Relaxed crystal structures

B8O (R3m), relaxed in r2SCAN:
{"group": "R3m", "cell": {"a": 5.3, "c": 24.679}, "sites": [["B", "9b", -0.1127, 0.1127, 0.9438], ["B", "9b", 0.1122, -0.1122, 0.0556], ["B", "9b", -0.1859, 0.1859, 0.012], ["B", "9b", 0.1757, -0.1757, 0.9866], ["B", "9b", -0.1111, 0.1111, 0.4436], ["B", "9b", 0.1113, -0.1113, 0.5554], ["B", "9b", -0.1755, 0.1755, 0.5127], ["B", "9b", 0.1755, -0.1755, 0.4863], ["O", "3a", 0, 0, 0.1893], ["O", "3a", 0, 0, 0.3102], ["O", "3a", 0, 0, 0.8093]]}
